Relaxed structures from a DFT study of these cases:
- an O vacancy near the interface of amorphous SiO2 on amorphous InGaZnO4
- an O vacancy with added 2 F near the interface of amorphous SiO2 on amorphous InGaZnO4

They can include metastable forms and reference structures, such as a clean host or a free molecule. Learned potentials proposed many of the starting structures, and made any amorphous part.

A periodic cell (F2Ga20In20O149Si35Zn20), relaxed in r2SCAN:
246
Lattice="11 0 0 0 11 0 0 0 26.3236" pbc="T T T"
Si 9.322 10.081 0.103
O 4.752 10.307 0.072
O 7.63 9.965 0.185
O 9.777 0.548 0.451
O 6.741 1.888 0.489
O 1.554 7.487 0.536
Zn 8.85 2.14 0.632
O 4.645 3.736 0.61
Zn 0.463 5.785 0.57
Ga 6.284 0.143 0.746
O 2.15 2.52 0.73
O 2.103 10.442 0.818
In 5.405 5.796 0.933
O 9.563 6.006 1.018
O 6.688 7.441 1.118
O 10.012 9.032 1.163
In 8.662 7.567 1.914
Ga 0.921 8.731 1.907
Zn 2.996 3.886 1.984
In 1.891 1.016 2.198
O 9.042 3.238 2.201
O 1.065 4.741 2.196
O 6.054 10.769 2.51
O 4.305 5.419 2.686
Zn 4.605 9.383 2.705
O 2.713 8.468 2.841
Ga 10.691 3.623 2.867
O 10.952 7.487 3.091
O 0.731 10.256 3.142
O 6.001 2.847 3.187
O 0.446 2.023 3.335
O 3.507 10.943 3.331
O 3.141 2.547 3.449
Zn 7.856 2.477 3.479
O 8.164 8.546 3.681
Ga 5.545 4.516 3.797
Zn 3.668 7.003 3.754
O 7.011 5.627 3.918
Zn 0.799 5.917 3.903
Zn 7.401 10.283 3.882
In 5.034 1.206 4.016
O 8.553 0.824 4.243
Ga 2.243 9.858 4.16
O 5.143 8.225 4.262
O 10.362 4.532 4.505
In 10.639 0.615 4.667
In 9.958 8.18 4.803
O 2.416 6.146 4.934
Zn 6.833 7.403 4.878
Ga 2.558 2.22 5.177
O 6.162 10.894 5.297
O 1.754 0.567 5.399
In 8.401 4.928 5.368
O 4.761 4.595 5.463
O 7.278 3.146 5.601
O 2.67 9.017 5.706
O 10.592 9.839 5.771
O 4.266 1.906 5.926
O 8.592 6.947 5.856
Zn 5.028 9.315 5.979
O 0.195 6.993 6.098
O 10.097 1.857 6.325
O 1.854 3.571 6.259
Zn 10.866 3.649 6.334
Ga 3.142 4.981 6.288
In 7.912 1.227 6.371
Ga 1.901 7.53 6.499
Ga 5.62 3.492 6.732
O 6.216 7.941 6.944
O 9.432 4.755 7.282
In 1.998 10.486 7.255
O 3.045 6.404 7.433
Ga 9.999 6.604 7.496
O 8.182 10.488 7.471
O 6.128 1.823 7.64
Zn 10.05 9.803 7.646
O 4.253 10.148 7.589
Ga 4.499 0.968 7.677
O 6.557 4.886 7.693
O 3.98 3.901 7.912
Ga 7.52 8.82 7.9
O 2.74 1.265 8.199
O 1.557 8.613 8.15
Zn 5.615 6.602 8.32
O 9.216 8.101 8.285
Zn 10.352 1.648 8.354
O 8.478 2.212 8.482
Ga 2.395 3.024 8.497
O 0.32 10.989 8.466
Ga 7.952 4.018 8.603
O 0.557 3.232 8.761
O 0.365 6.123 8.754
Ga 6.811 1.466 9.433
In 2.265 6.964 9.377
O 4.34 7.639 9.472
O 6.849 9.1 9.609
O 5.022 0.722 9.729
Ga 10.775 4.659 9.665
Zn 4.838 4.136 9.811
In 4.766 9.617 9.758
O 8.94 4.917 9.902
O 6.606 3.285 9.982
Zn 0.916 9.669 9.984
O 3.146 3.034 10.285
O 6.254 6.084 10.411
O 3.457 5.568 10.562
O 2.844 10.135 10.744
O 10.292 10.36 10.838
O 7.627 0.702 10.903
In 8.356 9.631 10.929
In 3.167 1.131 11.044
O 1.354 8.009 11.038
Ga 7.924 5.88 11.166
O 0.521 4.97 11.33
Ga 4.755 6.759 11.271
O 9.776 2.528 11.397
Zn 2.362 4.285 11.554
O 8.941 7.333 11.642
Ga 10.581 0.91 11.825
In 7.748 2.653 11.828
O 1.282 1.618 11.971
O 4.79 8.527 11.989
In 0.113 6.912 12.323
O 7.66 4.669 12.534
O 5.729 2.601 12.582
Zn 10.521 3.857 12.621
In 2.704 8.895 12.669
O 7.561 9.486 12.853
O 4.518 5.777 13.056
O 3.628 1.222 13.154
O 2.133 6.869 13.314
O 9.935 0.056 13.402
O 2.468 4.182 13.493
Ga 5.748 9.173 13.546
Zn 8.507 7.895 13.571
O 1.39 10.168 13.607
O 5.918 0.13 13.735
Zn 7.929 0.186 13.749
Si 5.13 1.533 13.686
O 10.218 5.508 13.655
O 10.399 8.4 13.656
In 5.967 4.355 13.759
Si 3.07 5.674 13.908
In 1.832 2.052 14
O 8.19 2.092 13.973
O 10.802 2.689 14.138
Si 10.888 9.886 14.085
O 6.63 7.715 14.364
O 4.054 9.075 14.453
O 5.194 2.475 15.012
Si 9.417 2.514 14.983
Si 9.72 5.437 15.196
O 8.598 6.616 15.395
O 9.06 4.002 15.538
O 6.265 5.294 15.457
O 3.304 5.827 15.491
Si 6.951 6.706 15.609
O 10.594 10.024 15.669
O 1.898 1.782 15.949
Si 4.087 9.451 16.056
O 9.624 1.45 16.168
O 10.962 5.735 16.16
O 5.592 10.035 16.211
O 8.127 10.343 16.544
O 2.863 10.398 16.457
Si 9.655 10.9 16.645
O 3.96 3.634 16.737
O 6.54 1.387 16.813
Si 5.221 2.497 16.776
Si 3.476 5.103 16.965
O 6.594 7.322 17.047
Si 2.658 0.917 17.052
O 4.08 8.203 17.072
Si 6.659 10.846 17.116
O 4.167 1.365 17.438
F 6.225 3.578 17.414
O 2.005 5.074 17.667
Si 0.493 5.604 17.669
Si 5.196 7.349 17.884
O 4.476 5.912 17.979
O 10.267 10.753 18.121
O 0.461 7.091 18.322
O 1.685 0.882 18.365
O 10.522 4.638 18.538
O 6.503 10.441 18.687
Si 0.216 0.725 19.009
O 10.342 2.083 19.127
O 5.657 8.012 19.305
O 2.574 8.147 19.61
F 5.433 3.039 19.708
Si 10.373 3.564 19.734
Si 1.12 7.441 19.74
Si 5.855 9.549 19.857
O 4.342 9.962 20.297
O 3.129 4.019 20.423
O 0.397 0.097 20.485
O 1.351 6.078 20.571
O 0.162 8.456 20.556
O 0.644 3.586 20.723
O 9.074 3.918 20.661
Si 4.676 3.856 20.799
O 5.269 5.351 20.947
Si 3.334 8.841 20.868
Si 1.791 4.625 21.086
O 6.697 9.71 21.232
Si 0.647 9.782 21.367
O 4.056 7.671 21.751
O 2.211 9.587 21.763
Si 5.032 6.44 22.118
O 4.85 3.037 22.182
Si 8.79 3.907 22.251
O 6.501 7.001 22.436
O 7.469 3.042 22.573
O 1.98 4.759 22.682
O 10.827 9.901 22.735
Si 6.723 10.336 22.745
O 6.038 0.806 22.813
O 8.944 8.039 22.837
O 8.56 5.403 22.901
Si 6.058 2.394 23.043
O 10.113 3.373 23.016
O 8.301 10.59 23.071
Si 7.902 6.865 23.187
O 4.408 5.623 23.406
Si 9.434 9.494 23.396
O 6.064 9.368 23.845
Si 2.948 5.08 23.917
O 5.767 2.772 24.595
Si 10.554 3.425 24.576
O 0.744 2.36 24.817
O 2.979 3.71 24.803
O 2.356 6.345 24.759
O 7.63 6.886 24.803
O 9.683 9.438 24.986
O 2.993 0.93 25.135
O 2.836 9.088 25.092
O 10.886 4.927 25.156
Si 2.25 2.379 25.434
O 9.135 3.155 25.359
In 6.224 8.43 25.62
In 8.705 5.25 25.663
Si 2.759 7.581 25.729
Si 3.157 10.482 25.905
Si 5.949 3.181 26.143
O 4.315 7.288 26.209
O 6.867 4.535 26.317

A periodic cell (F2Ga20In20O149Si35Zn20, charge +1, net moment 1 μB), relaxed in r2SCAN:
246
Lattice="11 0 0 0 11 0 0 0 26.3236" pbc="T T T"
Si 9.322 10.08 0.116
O 4.727 10.284 0.133
O 7.629 9.962 0.193
O 9.774 0.543 0.481
O 6.734 1.887 0.453
O 1.557 7.473 0.533
Zn 8.84 2.135 0.631
O 4.642 3.729 0.603
Zn 0.47 5.779 0.576
Ga 6.282 0.147 0.739
O 2.143 2.509 0.736
O 2.061 10.419 0.815
In 5.411 5.782 0.929
O 9.569 5.99 1.033
O 6.688 7.429 1.147
O 10.014 9.023 1.165
In 8.671 7.557 1.926
Ga 0.92 8.74 1.89
Zn 3.002 3.882 1.976
In 1.874 1.01 2.192
O 9.053 3.236 2.197
O 1.08 4.743 2.202
O 6.063 10.806 2.508
Zn 4.602 9.406 2.649
O 4.308 5.421 2.683
O 2.699 8.474 2.827
Ga 10.699 3.629 2.861
O 10.953 7.492 3.088
O 6.021 2.87 3.187
O 0.721 10.262 3.152
O 3.502 10.953 3.304
O 0.468 2.042 3.357
O 3.164 2.553 3.443
Zn 7.867 2.478 3.476
Zn 3.676 7.018 3.724
O 8.178 8.565 3.685
Ga 5.556 4.535 3.794
O 7.021 5.653 3.908
Zn 0.811 5.929 3.894
Zn 7.402 10.301 3.868
In 5.024 1.232 3.991
Ga 2.251 9.861 4.14
O 5.142 8.257 4.208
O 8.561 0.834 4.252
O 10.365 4.55 4.493
In 10.647 0.619 4.668
Zn 6.839 7.435 4.837
In 9.98 8.2 4.801
O 2.428 6.174 4.939
Ga 2.549 2.235 5.16
In 8.412 4.947 5.344
O 6.159 10.933 5.279
O 1.765 0.578 5.401
O 4.778 4.623 5.463
O 7.286 3.171 5.621
O 2.695 9.043 5.692
O 10.593 9.854 5.792
O 4.262 1.933 5.927
O 8.618 6.961 5.86
Zn 5.023 9.368 5.917
O 0.23 7.014 6.1
O 1.84 3.596 6.217
O 10.108 1.862 6.324
Zn 10.861 3.657 6.306
Ga 3.14 4.971 6.265
In 7.913 1.229 6.367
Ga 1.948 7.543 6.472
Ga 5.621 3.493 6.722
O 6.198 7.964 6.852
In 1.997 10.502 7.245
O 9.427 4.761 7.271
O 3.199 6.453 7.391
Ga 10.004 6.616 7.47
O 8.136 10.476 7.484
O 6.128 1.832 7.639
O 4.261 10.158 7.572
Ga 4.502 0.978 7.658
O 6.481 4.893 7.748
Zn 10.013 9.829 7.653
O 3.954 3.934 7.908
Ga 7.502 8.773 7.88
Zn 5.279 6.614 7.974
O 1.608 8.608 8.137
O 2.755 1.271 8.236
Zn 10.376 1.665 8.338
O 9.216 8.1 8.287
O 8.489 2.212 8.462
Ga 2.425 3.036 8.547
O 0.323 10.984 8.463
Ga 7.942 4.026 8.583
O 0.402 6.114 8.711
O 0.585 3.232 8.783
Ga 6.842 1.443 9.411
In 2.261 6.983 9.369
O 4.38 7.623 9.461
Ga 10.781 4.672 9.641
O 6.845 9.036 9.598
O 5.053 0.706 9.73
In 4.778 9.613 9.72
Zn 4.925 4.22 9.804
O 8.943 4.939 9.867
O 6.65 3.247 9.994
Zn 0.939 9.682 9.972
O 3.222 3.063 10.311
O 3.391 5.619 10.568
O 6.186 5.884 10.656
O 2.861 10.133 10.731
O 10.298 10.323 10.829
O 7.647 0.662 10.893
In 8.369 9.576 10.883
In 3.214 1.132 11.007
O 1.357 8.021 11.048
Ga 7.945 5.853 11.165
O 0.495 4.978 11.325
Ga 4.723 6.784 11.253
O 9.788 2.51 11.375
Zn 2.342 4.294 11.533
O 8.941 7.322 11.642
Ga 10.59 0.891 11.778
In 7.763 2.608 11.809
O 1.301 1.577 11.912
O 4.763 8.533 12.001
In 0.114 6.918 12.323
O 5.76 2.638 12.643
Zn 10.448 3.884 12.602
O 7.831 4.617 12.551
In 2.695 8.905 12.659
O 7.555 9.46 12.813
O 3.646 1.258 13.145
O 4.464 5.812 13.07
O 9.963 0.06 13.383
O 2.103 6.89 13.369
O 2.438 4.182 13.482
Ga 5.744 9.18 13.524
Zn 7.949 0.166 13.643
In 6.022 4.486 13.585
Zn 8.508 7.898 13.569
O 1.414 10.174 13.645
O 5.926 0.125 13.7
Si 5.145 1.534 13.701
O 10.249 5.525 13.677
O 10.397 8.409 13.662
In 1.811 2.046 13.921
Si 3.029 5.667 13.909
O 8.192 2.047 13.978
O 10.798 2.691 14.103
Si 10.898 9.892 14.083
O 6.624 7.744 14.383
O 4.056 9.12 14.485
Si 9.424 2.502 14.96
O 5.216 2.354 15.093
Si 9.71 5.428 15.196
O 6.205 5.299 15.368
O 8.567 6.59 15.389
O 9.052 3.987 15.514
O 3.262 5.765 15.513
Si 6.923 6.69 15.593
O 10.611 10.041 15.671
O 1.898 1.818 15.891
Si 4.135 9.472 16.079
O 9.647 1.468 16.175
O 10.931 5.725 16.189
O 5.639 10.042 16.243
O 8.148 10.375 16.57
O 3.007 10.51 16.572
Si 9.68 10.918 16.648
O 3.991 3.633 16.737
Si 5.325 2.52 16.76
Si 3.402 5.117 17.001
Si 2.571 0.996 17.053
O 6.447 1.339 17.095
O 6.56 7.255 17.053
O 4.085 8.218 17.088
Si 6.7 10.78 17.204
F 6.329 3.649 17.256
O 4.038 1.664 17.54
O 1.95 4.971 17.684
Si 0.448 5.575 17.695
Si 5.176 7.327 17.904
O 4.412 5.903 17.995
O 10.272 10.754 18.129
O 0.494 7.064 18.33
O 1.618 0.976 18.354
O 10.47 4.628 18.562
O 6.564 10.315 18.745
Si 0.167 0.747 19.042
O 10.259 2.076 19.174
O 5.647 7.938 19.338
F 5.418 3.152 19.598
O 2.586 8.102 19.644
Si 10.335 3.564 19.772
Si 1.119 7.422 19.765
Si 5.868 9.463 19.917
O 4.354 9.919 20.303
O 3.123 4.038 20.411
O 0.415 0.102 20.491
O 0.163 8.463 20.546
O 1.309 6.057 20.599
O 0.644 3.556 20.71
O 9.058 3.951 20.703
Si 4.677 3.882 20.769
Si 3.333 8.817 20.9
O 5.265 5.373 20.951
Si 1.778 4.605 21.098
O 6.692 9.634 21.289
Si 0.645 9.78 21.374
O 4.056 7.666 21.802
O 2.208 9.584 21.769
O 4.879 3.004 22.104
Si 5.032 6.428 22.155
Si 8.787 3.905 22.296
O 6.498 6.983 22.487
O 7.475 3.023 22.597
O 1.976 4.724 22.689
O 10.816 9.901 22.732
O 6.032 0.787 22.793
Si 6.715 10.315 22.782
O 8.945 8.031 22.854
Si 6.053 2.375 23.025
O 10.125 3.366 23.026
O 8.555 5.39 22.968
O 8.293 10.58 23.092
Si 7.906 6.863 23.23
O 4.406 5.577 23.414
Si 9.433 9.489 23.412
Si 2.94 5.053 23.928
O 6.045 9.377 23.894
O 5.72 2.759 24.566
Si 10.56 3.406 24.59
O 0.74 2.328 24.823
O 2.97 3.684 24.808
O 2.358 6.33 24.753
O 7.65 6.904 24.844
O 9.695 9.447 24.997
O 2.839 9.071 25.095
O 2.993 0.907 25.153
O 10.899 4.904 25.173
Si 2.244 2.354 25.441
O 9.134 3.143 25.359
In 8.713 5.236 25.677
Si 2.762 7.562 25.729
In 6.227 8.417 25.654
Si 3.141 10.458 25.922
Si 5.932 3.176 26.112
O 4.318 7.27 26.208
O 6.851 4.531 26.268

A periodic cell (F2Ga20In20O149Si35Zn20, charge +3, net moment 1 μB), relaxed in r2SCAN:
246
Lattice="11 0 0 0 11 0 0 0 26.3236" pbc="T T T"
Si 9.298 10.071 0.12
O 7.609 9.946 0.196
O 4.664 10.244 0.254
O 6.718 1.871 0.452
O 1.556 7.443 0.544
O 9.733 0.528 0.563
O 4.643 3.725 0.611
Zn 0.468 5.758 0.558
Ga 6.265 0.132 0.734
Zn 8.809 2.132 0.656
O 2.138 2.488 0.74
O 1.984 10.373 0.82
In 5.417 5.768 0.911
O 9.559 5.945 1.037
O 6.679 7.424 1.161
O 10.001 9.008 1.16
In 8.665 7.532 1.915
Ga 0.918 8.747 1.856
Zn 3.014 3.864 1.956
In 1.839 0.999 2.18
O 9.041 3.198 2.245
O 1.079 4.726 2.201
Zn 4.565 9.426 2.539
O 6.066 10.819 2.519
O 4.317 5.428 2.683
O 2.711 8.473 2.821
Ga 10.701 3.629 2.874
O 10.964 7.492 3.081
O 6.025 2.877 3.2
O 0.707 10.245 3.175
O 3.481 10.956 3.271
O 0.453 2.032 3.372
O 3.161 2.555 3.447
Zn 7.858 2.48 3.545
Zn 3.692 7.021 3.699
O 8.197 8.567 3.684
Ga 5.56 4.546 3.789
O 7.029 5.665 3.928
Zn 0.837 5.93 3.857
Zn 7.377 10.278 3.871
In 5.002 1.234 3.952
Ga 2.259 9.849 4.127
O 5.155 8.287 4.197
O 8.533 0.81 4.315
O 10.373 4.556 4.503
In 10.655 0.602 4.674
Zn 6.852 7.444 4.83
In 10.003 8.208 4.79
O 2.438 6.19 4.936
Ga 2.562 2.24 5.163
O 6.109 10.881 5.258
O 1.781 0.578 5.404
In 8.422 4.97 5.362
O 4.789 4.626 5.463
O 7.32 3.168 5.615
O 2.737 9.041 5.692
O 10.655 9.846 5.816
O 4.284 1.93 5.918
O 8.625 6.99 5.875
Zn 4.971 9.331 5.907
O 0.235 7.036 6.115
O 1.86 3.596 6.233
Zn 10.882 3.677 6.301
Ga 3.155 4.979 6.263
In 7.957 1.264 6.418
O 10.153 1.855 6.352
Ga 1.962 7.535 6.452
Ga 5.631 3.495 6.716
O 6.19 7.961 6.84
In 2.003 10.508 7.231
O 9.447 4.771 7.277
O 3.195 6.459 7.393
O 8.153 10.468 7.447
Ga 10.014 6.63 7.486
Ga 4.519 0.981 7.639
O 6.149 1.829 7.639
Zn 10.015 9.817 7.644
O 4.307 10.156 7.552
O 6.512 4.897 7.721
O 3.979 3.932 7.905
Ga 7.499 8.779 7.868
Zn 5.317 6.601 8.013
O 2.764 1.258 8.217
O 1.615 8.651 8.157
O 9.216 8.113 8.306
Zn 10.391 1.704 8.364
O 8.507 2.22 8.468
Ga 2.444 3.033 8.535
O 0.298 10.994 8.507
Ga 7.95 4.039 8.592
O 0.411 6.131 8.72
O 0.605 3.241 8.79
Ga 6.841 1.441 9.425
In 2.279 6.976 9.363
O 4.38 7.628 9.459
Ga 10.789 4.684 9.644
O 6.859 9.059 9.587
O 5.061 0.7 9.729
Zn 4.929 4.219 9.815
In 4.794 9.607 9.751
O 8.951 4.952 9.871
O 6.661 3.249 9.986
Zn 0.969 9.66 9.951
O 3.237 3.058 10.298
O 3.401 5.615 10.564
O 6.193 5.912 10.59
O 2.859 10.144 10.724
O 10.348 10.338 10.805
O 7.687 0.657 10.891
In 8.395 9.538 10.887
In 3.233 1.14 11.028
O 1.355 8.035 11.031
Ga 7.935 5.868 11.161
O 9.803 2.534 11.346
O 0.505 4.986 11.325
Ga 4.732 6.773 11.269
Zn 2.352 4.285 11.525
O 8.933 7.346 11.63
Ga 10.625 0.933 11.767
In 7.776 2.633 11.805
O 1.323 1.621 11.913
O 4.773 8.542 11.992
In 0.13 6.918 12.327
O 7.806 4.636 12.546
O 5.765 2.632 12.613
Zn 10.467 3.894 12.605
In 2.708 8.919 12.675
O 7.567 9.456 12.817
O 4.485 5.802 13.059
O 3.654 1.257 13.158
O 9.934 0.03 13.29
O 2.124 6.899 13.334
O 2.443 4.194 13.472
Ga 5.737 9.184 13.539
Zn 7.94 0.176 13.618
In 6.022 4.451 13.634
Zn 8.508 7.889 13.59
O 10.397 8.409 13.641
O 1.393 10.197 13.601
O 5.94 0.129 13.678
Si 5.159 1.542 13.693
O 10.25 5.53 13.668
In 1.829 2.079 13.94
Si 3.044 5.677 13.9
O 8.195 2.043 13.957
O 10.785 2.668 14.075
Si 10.885 9.898 14.051
O 6.62 7.746 14.368
O 4.049 9.136 14.481
Si 9.419 2.507 14.956
O 5.261 2.394 15.066
Si 9.708 5.437 15.194
O 6.196 5.322 15.384
O 8.564 6.605 15.367
O 9.036 3.996 15.48
O 3.264 5.786 15.498
Si 6.919 6.71 15.603
O 10.572 10.075 15.622
O 1.877 1.846 15.902
Si 4.127 9.493 16.085
O 9.627 1.479 16.168
O 10.921 5.722 16.191
O 5.635 10.061 16.224
O 2.998 10.539 16.549
O 8.139 10.38 16.586
Si 9.667 10.93 16.648
O 4.006 3.654 16.7
Si 5.338 2.541 16.755
Si 3.403 5.131 16.99
O 6.555 7.292 17.05
Si 2.567 1.02 17.057
O 6.448 1.35 17.077
O 4.079 8.241 17.091
Si 6.688 10.789 17.212
F 6.346 3.664 17.251
O 4.042 1.69 17.513
O 1.952 4.969 17.662
Si 0.447 5.569 17.701
Si 5.17 7.346 17.909
O 4.416 5.916 17.979
O 10.303 10.756 18.105
O 0.493 7.055 18.336
O 1.627 1.001 18.362
O 10.474 4.611 18.559
O 6.527 10.329 18.749
Si 0.174 0.752 19.043
O 10.246 2.067 19.175
O 5.639 7.944 19.343
F 5.403 3.166 19.586
O 2.576 8.079 19.666
Si 10.332 3.555 19.776
Si 1.101 7.413 19.781
Si 5.845 9.469 19.927
O 4.33 9.914 20.315
O 3.116 4.065 20.403
O 0.423 0.098 20.483
O 0.145 8.462 20.549
O 1.27 6.048 20.621
O 0.64 3.538 20.715
O 9.059 3.956 20.712
Si 4.668 3.894 20.761
Si 3.318 8.806 20.919
O 5.27 5.379 20.959
Si 1.764 4.598 21.102
O 6.668 9.627 21.304
Si 0.634 9.778 21.373
O 4.053 7.664 21.824
O 2.19 9.567 21.789
O 4.862 3.012 22.097
Si 5.027 6.424 22.166
Si 8.778 3.895 22.299
O 6.492 6.98 22.52
O 7.458 3.027 22.603
O 1.967 4.697 22.698
O 10.793 9.922 22.723
O 6.006 0.79 22.787
Si 6.682 10.318 22.791
O 8.944 8.03 22.873
Si 6.032 2.377 23.013
O 10.103 3.333 23.039
O 8.559 5.375 23.007
O 8.258 10.573 23.114
Si 7.91 6.858 23.238
O 4.4 5.565 23.425
Si 9.419 9.501 23.409
Si 2.941 5.019 23.926
O 5.995 9.409 23.927
O 5.702 2.751 24.563
Si 10.561 3.364 24.59
O 0.739 2.29 24.83
O 2.974 3.646 24.809
O 2.35 6.276 24.784
O 7.66 6.904 24.86
O 9.697 9.484 24.998
O 2.829 9.037 25.11
O 2.988 0.866 25.189
O 10.888 4.871 25.171
Si 2.245 2.323 25.441
O 9.149 3.107 25.395
In 8.713 5.218 25.644
In 6.229 8.385 25.638
Si 2.759 7.524 25.732
Si 3.102 10.416 25.948
Si 5.924 3.163 26.102
O 4.319 7.252 26.212
O 6.859 4.508 26.269

A periodic cell (F2Ga20In20O149Si35Zn20, charge +4), relaxed in r2SCAN:
246
Lattice="11 0 0 0 11 0 0 0 26.3236" pbc="T T T"
Si 9.303 10.072 0.126
O 7.618 9.946 0.203
O 4.704 10.226 0.195
O 6.74 1.871 0.432
O 1.559 7.444 0.527
O 9.744 0.526 0.583
Zn 8.825 2.133 0.638
O 4.666 3.71 0.596
Zn 0.468 5.764 0.564
Ga 6.272 0.136 0.727
O 2.164 2.483 0.736
O 2.025 10.368 0.811
In 5.416 5.756 0.888
O 9.55 5.955 1.003
O 6.647 7.429 1.163
O 10.002 9.002 1.159
Zn 3.02 3.858 1.95
In 8.635 7.532 1.881
Ga 0.93 8.732 1.851
In 1.852 0.984 2.168
O 9.05 3.211 2.221
O 1.08 4.719 2.193
O 6.055 10.816 2.51
Zn 4.584 9.402 2.571
O 4.306 5.412 2.666
O 2.723 8.459 2.823
Ga 10.713 3.612 2.862
O 10.977 7.473 3.064
O 6.021 2.869 3.198
O 0.712 10.23 3.157
O 3.488 10.94 3.286
O 0.457 2.014 3.355
O 3.156 2.545 3.443
Zn 7.852 2.462 3.487
Zn 3.692 7 3.701
O 8.186 8.572 3.655
Ga 5.546 4.538 3.781
Zn 7.388 10.291 3.847
O 7.013 5.655 3.904
Zn 0.831 5.912 3.853
In 5.002 1.227 3.959
Ga 2.253 9.838 4.127
O 5.16 8.26 4.206
O 8.541 0.823 4.273
O 10.381 4.524 4.498
In 10.642 0.597 4.664
Zn 6.862 7.445 4.817
In 10 8.197 4.754
O 2.425 6.174 4.941
Ga 2.542 2.216 5.151
In 8.427 4.942 5.306
O 6.153 10.919 5.267
O 1.753 0.562 5.401
O 4.773 4.625 5.459
O 7.284 3.176 5.642
O 2.712 9.036 5.695
O 8.607 6.97 5.802
O 10.606 9.836 5.791
O 4.258 1.908 5.914
Zn 5.008 9.355 5.907
O 0.219 7.03 6.1
O 1.83 3.564 6.239
Zn 10.84 3.634 6.319
Ga 3.129 4.952 6.255
In 7.886 1.225 6.378
O 10.087 1.823 6.354
Ga 1.951 7.524 6.446
Ga 5.61 3.491 6.71
O 6.217 7.971 6.832
O 9.408 4.776 7.244
In 1.982 10.483 7.234
O 3.216 6.454 7.379
Ga 10.019 6.604 7.474
O 8.128 10.479 7.497
Ga 4.491 0.96 7.638
O 6.106 1.838 7.644
Zn 9.992 9.805 7.623
O 4.305 10.131 7.575
O 6.426 4.901 7.79
O 3.916 3.896 7.881
Zn 5.261 6.603 7.895
Ga 7.498 8.776 7.905
O 2.736 1.227 8.214
O 1.631 8.609 8.162
O 9.216 8.084 8.27
Zn 10.312 1.638 8.367
O 8.454 2.249 8.485
Ga 2.356 2.997 8.467
O 0.279 10.958 8.489
Ga 7.908 4.056 8.591
O 0.522 3.205 8.739
O 0.452 6.088 8.68
Ga 6.803 1.491 9.416
In 2.312 6.948 9.354
O 4.473 7.566 9.481
Ga 10.786 4.669 9.613
O 6.873 9.015 9.638
O 5.035 0.706 9.739
Zn 4.804 4.091 9.767
O 8.949 5.024 9.79
In 4.797 9.598 9.759
Zn 0.934 9.629 9.948
O 6.594 3.286 10.041
O 3.106 3.042 10.261
O 3.458 5.56 10.549
O 2.83 10.122 10.702
O 7.642 0.652 10.848
In 8.387 9.576 10.937
O 10.342 10.293 10.867
In 3.177 1.123 10.991
O 1.391 7.991 11.024
Ga 8.114 5.853 11.215
O 0.428 4.959 11.326
O 6.282 5.872 11.27
Ga 4.713 6.809 11.29
O 9.761 2.447 11.372
Zn 2.295 4.294 11.52
O 9.015 7.371 11.68
Ga 10.617 0.868 11.838
O 1.295 1.591 11.924
In 7.733 2.488 11.912
O 4.758 8.607 11.965
In 0.134 6.949 12.352
O 8.15 4.502 12.515
Zn 10.268 3.934 12.589
In 2.698 8.945 12.682
O 5.789 2.748 12.77
O 7.603 9.484 12.886
O 3.647 1.331 13.086
O 4.362 5.954 13.086
In 6.106 4.775 13.231
O 9.936 0.041 13.407
O 2.042 6.963 13.414
O 2.404 4.243 13.468
Ga 5.736 9.223 13.501
O 5.938 0.166 13.567
Zn 8.531 7.932 13.641
Si 5.127 1.565 13.716
O 10.336 5.549 13.715
O 10.415 8.42 13.722
O 1.404 10.206 13.653
Zn 7.941 0.118 13.927
In 1.824 2.134 13.915
Si 2.97 5.725 13.936
O 10.763 2.719 14.033
O 8.193 2.015 14.069
Si 10.903 9.909 14.13
O 6.591 7.753 14.347
O 4.064 9.161 14.472
Si 9.442 2.55 14.986
O 5.08 2.076 15.217
O 6.245 5.265 15.158
Si 9.736 5.475 15.217
O 8.555 6.621 15.324
O 9.083 4.035 15.523
O 3.205 5.805 15.533
Si 6.898 6.659 15.531
O 10.6 10.09 15.714
O 1.858 1.847 15.882
Si 4.132 9.515 16.071
O 9.758 1.559 16.212
O 10.908 5.819 16.236
O 5.623 10.146 16.202
O 8.085 10.612 16.384
O 2.969 10.525 16.539
Si 9.667 0.006 16.654
Si 5.21 2.495 16.804
O 4.016 3.696 16.768
F 6.386 3.573 16.986
Si 3.361 5.143 17.015
O 6.53 7.165 17.002
Si 2.49 0.988 17.056
O 4.139 8.275 17.09
Si 6.678 10.806 17.226
O 6.249 1.333 17.432
O 3.903 1.688 17.59
O 1.914 4.946 17.684
Si 0.431 5.606 17.736
Si 5.181 7.323 17.902
O 4.357 5.939 18.005
O 10.091 10.781 18.175
O 1.473 0.915 18.299
O 0.544 7.083 18.373
O 10.437 4.658 18.576
O 6.725 10.153 18.689
Si 0.052 0.749 19.069
O 10.189 2.106 19.207
O 5.699 7.883 19.333
F 5.457 3.278 19.495
O 2.647 8.112 19.661
Si 10.313 3.598 19.791
Si 1.186 7.425 19.806
Si 5.953 9.404 19.898
O 4.449 9.92 20.243
O 3.133 3.991 20.376
O 0.344 0.105 20.504
O 1.383 6.052 20.619
O 0.233 8.459 20.595
O 0.642 3.564 20.695
Si 4.697 3.914 20.715
O 9.062 4.026 20.744
O 5.215 5.426 20.93
Si 3.395 8.87 20.891
Si 1.807 4.576 21.085
O 6.756 9.597 21.279
Si 0.688 9.804 21.386
O 2.275 9.692 21.718
O 4.106 7.742 21.837
O 4.948 3.016 22.028
Si 5.037 6.457 22.156
Si 8.81 3.92 22.332
O 6.529 6.957 22.489
O 7.512 3.029 22.638
O 6.07 0.784 22.734
O 2.009 4.659 22.682
O 10.885 9.89 22.767
Si 6.76 10.319 22.754
O 8.98 8.031 22.881
Si 6.076 2.369 22.985
O 10.15 3.353 23.036
O 8.584 5.383 23.088
O 8.338 10.585 23.067
Si 7.922 6.881 23.255
O 4.413 5.594 23.415
Si 9.478 9.498 23.407
Si 2.961 5.024 23.914
O 6.085 9.407 23.893
O 5.704 2.721 24.534
Si 10.603 3.365 24.587
O 0.776 2.289 24.824
O 3.002 3.659 24.813
O 2.343 6.282 24.752
O 7.652 6.943 24.871
O 9.711 9.503 25.003
O 2.837 9.038 25.087
O 3.021 0.871 25.179
O 10.915 4.872 25.176
Si 2.282 2.328 25.437
O 9.19 3.109 25.391
In 8.718 5.224 25.601
In 6.203 8.406 25.637
Si 2.757 7.523 25.707
Si 3.127 10.414 25.926
Si 5.939 3.154 26.067
O 6.866 4.507 26.218
O 4.316 7.242 26.185
